Relaxed structures: Pb3Ru on amorphous HfSiO4

The learned potential PET-MAD made the oxide and the electrode by melting and quenching. DFT then relaxed the atoms toward forces of 0.1 eV/Å.

A periodic stack of oxide and electrode (Hf19O76Pb35Ru11Si19), relaxed in r2SCAN:
160
Lattice="10.5 0 0 0 10.5 0 0 0 27.0528" pbc="T T T"
O 5.081 4.251 0.151
Si 3.494 4.592 0.244
O 7.085 5.824 0.216
Si 6.233 7.222 0.248
Si 6.698 4.249 0.335
O 3.115 8.836 0.254
Si 2.672 10.393 0.299
O 3.014 6.146 0.462
O 7.177 8.43 0.697
Si 10.102 0.227 0.928
O 6.468 0.683 0.948
O 10.379 6.538 0.852
O 1.267 0.181 1.159
O 3.706 0.804 1.159
Si 3.466 7.539 1.224
O 5.057 7.257 1.384
O 3.017 3.806 1.597
O 9.892 1.624 1.729
O 7.362 3.702 1.694
O 9.368 9.575 1.74
Si 5.135 0.869 1.925
Hf 7.445 9.626 2.227
O 0.25 3.779 2.267
Hf 0.177 5.739 2.616
O 2.712 7.854 2.593
Hf 8.803 3.061 2.831
Hf 1.171 1.807 2.89
O 5.184 2.154 2.852
O 5.316 10.034 2.855
Si 3.079 4.254 3.148
O 7.952 0.979 3.33
O 2.065 5.472 3.401
O 9.083 5.01 3.714
O 4.521 4.563 3.804
O 2.647 2.859 3.908
O 7.138 8.538 3.861
O 1.432 0.202 3.953
O 0.313 7.233 4.043
O 10.309 2.28 4.312
O 4.687 7.394 4.395
Hf 2.568 7.361 4.579
O 7.659 3.073 4.673
Hf 4.677 2.433 4.779
Si 7.605 1.421 4.853
Hf 5.064 9.487 4.877
O 6.133 0.937 5.244
O 3.722 0.779 5.355
Si 7.384 7.961 5.367
Hf 4.954 5.666 5.516
O 7.102 6.339 5.499
Si 10.272 7.58 5.551
Hf 8.62 4.822 5.697
O 8.899 8.409 5.69
O 3.352 8.904 5.688
Hf 1.96 10.383 5.797
Si 10.051 1.992 5.926
O 3.076 5.958 5.875
O 8.722 1.025 5.95
O 1.022 8.478 6.031
O 5.179 3.747 6.143
O 9.955 6.161 6.25
O 6.317 8.776 6.253
O 0.781 1.254 6.61
O 9.72 3.426 6.554
Pb 7.038 4.387 8.39
Pb 4.461 6.301 8.852
Pb 0.608 4.931 8.996
Pb 8.238 9.524 8.969
Pb 2.823 0.468 9.134
Pb 10.197 1.778 9.499
Pb 5.344 9.219 9.827
Pb 3.708 3.263 9.947
Pb 7.034 1.738 10.333
Pb 8.164 6.606 10.289
Ru 2.606 5.633 10.866
Ru 6.215 4.334 10.959
Pb 1.638 8.174 10.985
Ru 8.915 3.934 11.074
Ru 1.161 0.355 11.375
Ru 0.987 3.395 11.453
Ru 0.131 5.849 11.608
Pb 5.175 6.764 11.909
Pb 9.275 9.497 11.883
Pb 3.857 0.151 12.236
Ru 9.449 1.769 12.298
Ru 7.398 3.352 13.017
Pb 4.539 3.299 13.076
Ru 9.901 4.111 13.32
Pb 6.935 0.595 13.611
Pb 2.208 5.417 13.562
Pb 1.368 1.801 13.76
Pb 9.732 7.224 13.927
Pb 1.699 9.051 14.634
Pb 7.21 5.4 14.792
Pb 4.713 7.723 14.969
Pb 9.088 2.216 15.393
Ru 10.063 5.012 15.52
Ru 2.113 6.491 15.971
Pb 5.925 2.628 16.317
Pb 3.007 1.336 16.48
Pb 5.953 10.016 16.875
Pb 1.508 3.963 17.004
Pb 0.201 0.138 17.121
Pb 4.453 5.425 17.162
Pb 10.329 7.457 17.333
Pb 7.155 7.304 17.492
Pb 2.94 8.7 17.61
Pb 8.361 4.364 17.661
Pb 2.055 6.12 19.225
Pb 4.98 7.489 19.708
O 9.358 4.712 20.182
O 9.101 7.394 20.644
O 10.014 1.699 20.775
O 2.016 2.833 20.807
Si 8.561 5.858 20.994
Hf 0.162 3.513 21.144
O 6.968 5.695 21.062
O 7.633 1 21.734
O 3.844 4.473 21.782
Si 9.135 1.442 22.105
O 6.013 3.056 22.14
Si 2.775 3.358 22.134
Si 9.749 7.536 22.164
O 0.827 7.767 22.322
Hf 5.663 4.993 22.434
O 9.321 5.94 22.503
Si 6.443 1.615 22.658
O 9.215 3.051 22.676
O 5.26 0.549 22.819
O 1.391 4.151 22.782
O 8.904 8.571 23.051
O 9.785 0.538 23.24
O 3.133 2.311 23.328
O 1.899 10.168 23.542
O 4.517 6.269 23.62
O 6.447 8.013 23.569
O 6.972 4.918 23.959
Hf 1.89 8.142 23.951
Hf 3.723 0.512 24.07
O 7.235 1.944 24.114
O 3.9 8.727 24.21
Si 5.086 7.579 24.334
Si 7.832 8.495 24.271
Hf 8.341 3.761 24.472
Hf 0.419 0.444 24.821
Hf 1.203 4.2 24.8
O 1.376 6.348 24.872
O 0.337 2.441 24.968
O 7.517 9.878 25.032
O 8.443 7.443 25.335
O 0.525 8.724 25.296
O 9.827 4.902 25.35
O 5.021 0.863 25.569
O 2.365 0.472 25.885
Hf 6.864 0.983 25.911
O 5.452 7.42 25.901
O 2.708 4.003 26.039
Hf 10.199 6.887 25.985
O 7.362 3.213 26.27
O 9.651 0.394 26.462

A periodic stack of oxide and electrode (Hf19O76Pb35Ru11Si19), relaxed in r2SCAN:
160
Lattice="10.5 0 0 0 10.5 0 0 0 26.9518" pbc="T T T"
O 6.016 0.912 0.023
O 8.858 8.059 0.052
Hf 5.627 2.969 0.239
O 3.752 10.198 0.233
O 9.18 0.395 0.289
O 5.509 6.301 0.334
Si 1.636 6.757 0.254
O 5.964 8.858 0.544
O 1.571 8.248 0.883
Si 5.224 10.254 0.894
O 3.973 4.225 1.059
O 8.871 5.818 1.234
Hf 2.02 10.398 1.21
Si 5.553 7.515 1.409
O 0.203 3.599 1.618
O 1.884 5.851 1.62
Si 9.171 0.497 1.914
O 2.385 1.691 1.874
Hf 2.13 3.642 2.145
O 6.368 3.658 2.128
O 4.101 7.693 2.054
Hf 8.92 3.897 2.246
O 5.192 0.103 2.443
O 8.633 1.927 2.39
O 6.757 7.257 2.412
O 8.291 9.733 2.381
O 0.217 0.161 2.457
Hf 8.587 7.813 2.46
Hf 2.251 7.425 2.909
O 2.507 9.493 3.107
O 0.192 7.532 3.292
Si 5.452 4.013 3.472
O 4.09 3.111 3.553
O 5.115 5.597 3.599
O 1.537 4.021 3.952
O 9.096 4.692 4.018
Hf 4.532 9.921 4.174
Hf 1.175 0.111 4.369
O 8.539 7.966 4.443
O 2.968 6.714 4.567
O 5.102 8.13 4.725
Si 4.585 6.596 4.804
Si 10.089 7.79 4.842
O 6.083 3.587 4.93
O 3.041 0.551 5.02
O 0.511 1.805 4.958
O 5.579 0.652 5.247
Si 1.21 3.237 5.337
O 0.383 9.104 5.369
Hf 4.326 2.283 5.534
Si 9.463 5.034 5.596
O 10.236 6.474 5.74
Pb 7.941 0.288 5.952
O 2.571 3.027 6.146
O 0.063 4.004 6.186
O 5.034 5.92 6.201
O 8.125 4.992 6.472
Hf 6.249 4.533 6.847
O 5.131 2.957 7.212
Pb 6.205 8.893 8.051
Pb 7.4 1.579 8.617
Pb 9.381 9.087 8.589
Pb 3.026 7.047 8.651
Pb 3.262 10.36 8.905
Pb 1.279 4.377 9.35
Pb 0.327 1.238 9.513
Pb 4.581 2.711 9.924
Pb 6.214 5.696 9.901
Ru 5.731 0.033 10.279
Pb 9.536 6.482 10.257
Ru 7.133 8.185 10.544
Pb 8.751 3.394 10.706
Ru 4.417 8.246 10.669
Pb 8.384 0.028 11.4
Pb 1.302 8.868 11.488
Ru 3.519 0.006 11.726
Pb 3.117 5.727 11.754
Pb 2.195 2.503 12.138
Ru 5.656 6.718 12.447
Ru 5.771 9.371 12.518
Pb 5.41 1.681 12.991
Pb 8.081 7.719 13.186
Ru 3.517 8.2 13.168
Pb 10.334 5.478 13.334
Pb 9.521 2.111 13.746
Ru 4.238 4.101 13.679
Pb 6.959 4.674 13.862
Ru 2.236 5.774 14.435
Pb 2.696 0.485 14.542
Ru 1.462 3.32 14.581
Pb 1.31 8.261 15.1
Pb 5.402 9.622 15.23
Pb 4.702 6.533 15.326
Ru 9.107 4.177 15.53
Pb 8.836 9.829 15.509
Pb 3.823 3.22 16.209
Pb 7.07 2.183 16.259
Pb 0.516 1.946 16.775
Pb 8.552 6.499 16.805
Pb 1.136 5.207 16.902
Pb 6.804 8.742 17.859
Pb 0.198 8.552 17.968
Pb 8.887 3.746 18.375
Pb 8.819 0.515 18.559
O 4.036 0.318 20.019
O 4.657 3.008 20.076
O 1.994 2.122 20.159
Si 3.58 1.831 20.285
O 3.117 8.39 20.426
O 7.302 2.574 21.271
Si 2.98 7.119 21.347
O 1.743 6.067 21.359
O 4.381 6.291 21.505
Hf 3.738 9.848 21.768
Hf 5.533 3.036 21.864
O 3.7 1.728 22.021
Hf 1.365 1.889 22.035
O 9.979 1.826 22.155
O 5.54 9.135 22.319
O 7.987 10.057 22.415
O 1.735 10.404 22.443
O 6.45 5.079 22.607
Hf 8.144 1.509 22.666
Si 1.187 5.315 22.698
O 1.641 3.769 22.804
O 10.112 5.561 22.843
O 2.841 7.944 22.799
Si 4.98 5.719 22.889
Si 6.987 8.947 23.025
O 4.26 4.254 23.093
O 7.611 7.458 23.092
O 6.001 1.642 23.323
Hf 8.276 5.612 23.521
O 8.247 3.499 23.948
O 2.068 5.831 24.012
O 3.768 10.256 24.034
O 4.565 6.682 24.15
O 1.667 1.801 24.321
Si 2.979 7.181 24.278
Hf 1.662 10.069 24.445
Hf 3.191 3.422 24.607
O 6.812 9.424 24.66
O 10.222 9.611 24.688
Hf 5.36 0.506 24.792
O 8.125 1.175 24.875
O 2.291 8.307 25.182
Si 8.451 2.708 25.354
O 8.443 5.906 25.442
O 4.366 2.092 25.549
O 4.784 4.424 25.728
Si 0.996 2.186 25.829
O 10.002 2.741 25.799
Hf 8.649 9.749 25.77
O 1.97 3.402 26.248
O 1.254 0.665 26.389
O 0.312 6.334 26.409
O 2.992 6.286 26.36
O 7.471 3.243 26.533
Si 9.216 6.479 26.73
Si 4.249 5.402 26.903

A periodic stack of oxide and electrode (Hf19O76Pb35Ru11Si19), relaxed in r2SCAN:
160
Lattice="10.5 0 0 0 10.5 0 0 0 27.5968" pbc="T T T"
O 8.922 3.952 0.026
O 3.5 10.34 0.018
Si 8.564 9.202 0.368
O 1.555 3.579 0.468
O 5.157 8.065 0.529
O 8.275 0.306 0.619
Hf 7.169 4.572 0.647
O 0.92 0.796 0.79
O 3.955 2.175 1.061
Hf 10.267 4.787 1.131
O 2.311 8.216 1.302
O 6.796 2.535 1.556
Si 7.258 0.946 1.689
O 8.356 8.327 1.706
O 5.889 0.109 1.814
Hf 4.386 9.345 1.794
Hf 1.811 2.128 1.871
O 5.434 4.878 1.954
O 8.443 5.467 1.978
O 0.312 6.597 2.446
O 0.043 3.218 2.481
O 2.872 0.136 2.635
Si 1.554 7.657 2.648
Hf 4.987 2.967 2.73
O 8.13 0.85 3.117
O 2.997 3.307 3.245
Hf 8.765 7.107 3.188
O 0.826 9.036 3.251
O 5.025 8.359 3.401
Hf 5.001 6.199 3.549
O 2.724 7.085 3.656
O 1.092 1.322 3.846
Si 1.759 10.302 3.783
O 6.879 6.711 3.86
O 5.057 1.526 4.03
Hf 9.626 2.464 4.175
O 8.344 8.845 4.303
O 5.431 4.259 4.44
O 7.893 3.311 4.47
Si 8.219 10.441 4.513
Hf 2.276 3.081 5.136
O 9.338 6.174 5.092
O 2.404 9.808 5.141
Hf 6.31 8.35 5.249
O 9.373 0.765 5.255
O 6.829 10.409 5.343
O 0.263 3.537 5.394
Si 6.657 3.741 5.446
O 4.766 6.825 5.456
Hf 3.113 8.013 5.675
Hf 5.013 0.948 5.89
O 2.447 4.806 5.927
O 4.74 9.34 6.148
O 3.27 1.852 6.232
O 1.357 7.315 6.241
Hf 0.586 5.565 6.313
O 6.161 2.524 6.373
O 7.194 4.953 6.363
Si 8.301 6.136 6.426
O 7.477 7.508 6.616
O 9.434 5.773 7.536
Pb 8.867 0.667 8.37
Pb 1.591 1.679 8.72
Pb 3.537 7.853 8.835
Pb 1.954 4.848 9.144
Pb 4.721 0.505 9.196
Pb 5.535 3.627 9.48
Pb 0.443 9.227 9.538
Pb 6.394 6.887 9.759
Pb 9.181 3.399 9.871
Pb 9.603 6.474 10.182
Ru 3.976 5.53 10.759
Ru 2.659 0.073 10.948
Ru 3.066 2.846 10.944
Pb 7.415 9.979 10.881
Ru 4.829 8.932 11.05
Pb 2.186 7.712 11.732
Pb 0.393 1.491 11.798
Ru 4.879 0.968 12.008
Pb 7.232 2.607 12.056
Ru 4.752 3.822 12.472
Pb 1.661 4.456 12.9
Pb 5.359 6.795 12.963
Pb 8.631 7.675 12.961
Ru 2.846 1.583 13.235
Ru 6.29 9.418 13.33
Ru 3.656 9.587 13.283
Pb 7.58 4.813 14.198
Pb 8.356 0.543 14.46
Ru 4.2 4.607 14.646
Pb 1.02 10.494 14.815
Pb 5.458 1.953 14.888
Pb 2.77 7.063 14.862
Ru 2.686 2.812 15.204
Pb 7.105 8.336 15.943
Pb 4.13 9.779 15.955
Pb 10.116 7.071 16.183
Pb 0.299 3.886 16.362
Pb 6.004 5.18 16.848
Pb 8.026 2.647 17.04
Pb 2.816 5.282 17.493
Pb 9.26 10.104 17.58
Pb 1.493 1.394 17.715
Pb 4.306 2.6 17.924
Pb 1.762 8.688 17.871
Pb 6.167 0.099 18.216
Pb 4.741 7.713 18.359
O 0.115 5.206 20.525
O 8.406 7.106 20.84
O 8.118 4.472 20.913
O 2.594 3.836 21.023
O 7.128 9.972 20.973
Si 9.162 5.687 21.152
Si 1.362 4.779 21.526
O 4.994 1.148 21.551
O 5.621 3.986 21.608
O 7.459 2.057 21.68
Si 6.549 0.717 21.842
Si 7.182 3.637 21.926
Hf 4.101 2.897 22.055
O 1.937 6.197 22.087
Hf 7.511 8.369 22.112
O 9.464 5.78 22.722
O 0.732 3.936 22.793
O 5.833 7.652 22.86
O 1.78 8.735 22.883
O 6.802 0.068 23.354
O 2.009 1.759 23.426
Si 1.923 7.195 23.352
O 7.52 4.009 23.479
O 8.821 8.145 23.577
O 3.204 3.971 23.728
O 5.187 2.439 23.88
Si 1.691 3.291 23.903
Si 9.506 6.73 24.006
Hf 2.204 10.321 23.96
O 3.415 7.038 24.061
Si 5.035 7.122 24.166
O 0.619 6.863 24.339
O 4.078 10.129 24.298
O 5.651 5.57 24.41
Hf 5.559 0.723 24.783
Si 7.194 4.903 24.786
O 8.429 5.943 25.019
Hf 4.522 3.847 25.332
O 1.194 3.595 25.402
O 5.48 7.893 25.507
O 1.467 9.956 25.639
O 3.765 2.102 26.043
O 6.565 3.944 25.984
O 3.259 4.869 26.427
Si 1.709 4.486 26.701
O 5.769 0.894 26.771
O 7.464 8.731 26.862
Si 6.208 7.709 26.972
O 0.706 5.66 27.148
O 6.724 6.209 27.235
Si 4.271 1.236 27.34
O 10.068 8.963 27.471
Hf 1.403 9.632 27.572
